Relaxed structures: P63mc AlN(11-20) on R-3 ZnSnF6(01-12)

1 cell of AlN(11-20) on 1 of ZnSnF6(01-12), with [0001] along [2-1-10]; the film is strained by +2.1% and +0.6% in the plane and −0.6% along its normal. The learned potential PET-MAD placed the film on the substrate, for up to three pairs of terminations. DFT then relaxed up to 6 Å on each side of the interface, with the rest of the substrate held and the rest of the film rigid, and the same atoms of each slab alone.

The interface (24 Al, 30 F, 24 N, 5 Sn and 5 Zn atoms), relaxed in r2SCAN+rVV10:
88
Lattice="5 0 0 0 5.4848 0 0 0 50.4" pbc="T T F"
F 3.209 4.758 7.404
F 0.847 0.159 8.713
F 1.49 2.898 8.656
Sn 2.477 4.571 9.147
Zn 0.012 1.805 9.348
F 3.369 0.788 9.742
F 4.037 3.456 9.729
F 1.826 4.374 11.021
F 0.788 1.616 11.163
F 3.407 2.421 12.402
F 4.126 5.192 12.397
Sn 0 1.39 12.953
Zn 2.5 4.132 12.953
F 1.609 0.372 13.494
F 0.87 3.082 13.5
F 4.261 1.165 14.775
F 3.239 3.894 14.812
F 1.63 1.977 16.088
F 0.891 4.687 16.093
Zn 0 0.927 16.635
Sn 2.5 3.669 16.635
F 4.109 2.651 17.176
F 3.37 5.361 17.182
F 0.739 0.689 18.494
F 1.761 3.444 18.457
F 3.391 1.481 19.775
F 4.13 4.256 19.77
Sn 0.004 0.458 20.305
Zn 2.517 3.214 20.329
F 1.635 4.948 20.797
F 0.898 2.14 20.863
F 4.197 0.144 22.049
F 3.082 3.154 22.386
F 0.761 4.021 23.178
F 0.664 1.552 23.548
F 3.03 1.043 23.968
Sn 2.112 2.819 24.049
Zn 4.733 5.411 24.112
F 4.153 3.198 24.927
F 1.983 4.719 25.039
N 4.374 0.45 26.118
Al 2.524 0.473 26.141
N 1.787 2.238 26.071
Al 4.917 2.203 26.2
Al 2.444 3.223 27.615
Al 4.968 5.008 27.625
N 4.35 3.2 27.669
N 1.872 5.024 27.665
Al 2.461 0.457 29.195
N 4.369 0.458 29.186
N 1.863 2.272 29.165
Al 4.952 2.268 29.2
Al 2.456 3.199 30.719
N 4.365 3.204 30.732
N 1.865 5.009 30.732
Al 4.957 5.015 30.725
Al 2.457 0.455 32.267
N 4.366 0.461 32.266
N 1.867 2.267 32.267
Al 4.958 2.273 32.267
Al 2.457 3.197 33.808
N 4.366 3.204 33.808
N 1.867 5.009 33.808
Al 4.958 5.015 33.808
Al 2.457 0.455 35.349
N 4.366 0.461 35.349
N 1.867 2.267 35.349
Al 4.958 2.273 35.349
Al 2.457 3.197 36.89
N 4.366 3.204 36.89
N 1.867 5.009 36.89
Al 4.958 5.015 36.89
Al 2.458 0.457 38.426
N 4.365 0.462 38.428
N 1.865 2.265 38.428
Al 4.958 2.271 38.426
Al 2.456 3.2 39.949
Al 4.957 5.012 39.949
N 4.368 3.195 39.967
N 1.869 5.017 39.967
N 4.356 0.463 41.52
N 1.855 2.264 41.52
Al 2.448 0.468 41.554
Al 4.948 2.261 41.556
Al 2.551 3.37 42.839
Al 0.052 4.842 42.84
N 4.316 3.215 43.007
N 1.817 4.997 43.005

The strained slab of P63mc AlN(11-20) alone (24 Al and 24 N atoms), relaxed in r2SCAN+rVV10:
48
Lattice="5 0 0 0 5.4848 0 0 0 30.24" pbc="T T F"
N 4.324 0.476 6.68
N 1.824 2.258 6.68
Al 2.555 0.627 6.847
Al 0.055 2.107 6.847
Al 2.452 3.212 8.137
Al 4.952 5.007 8.137
N 4.359 3.209 8.176
N 1.859 5.01 8.176
Al 2.462 0.461 9.741
N 4.373 0.456 9.726
N 1.873 2.277 9.726
Al 4.962 2.273 9.741
Al 2.462 3.2 11.265
N 4.37 3.208 11.27
N 1.87 5.01 11.27
Al 4.962 5.018 11.265
Al 2.462 0.457 12.809
N 4.371 0.464 12.809
N 1.872 2.269 12.809
Al 4.963 2.275 12.809
N 4.371 3.206 14.35
Al 2.462 3.2 14.35
N 1.872 5.012 14.35
Al 4.963 5.018 14.35
Al 2.462 0.457 15.891
N 4.371 0.464 15.891
N 1.872 2.269 15.892
Al 4.963 2.275 15.891
Al 2.462 3.2 17.432
N 4.371 3.206 17.432
N 1.872 5.012 17.433
Al 4.963 5.018 17.432
Al 2.463 0.46 18.968
N 4.37 0.465 18.97
N 1.87 2.268 18.97
Al 4.963 2.273 18.968
Al 2.461 3.203 20.491
N 4.373 3.197 20.509
N 1.874 5.02 20.51
Al 4.962 5.014 20.491
Al 2.453 0.47 22.096
N 4.361 0.466 22.062
N 1.86 2.267 22.062
Al 4.953 2.264 22.098
Al 2.556 3.372 23.381
Al 0.057 4.845 23.382
N 4.321 3.218 23.549
N 1.822 4.999 23.547
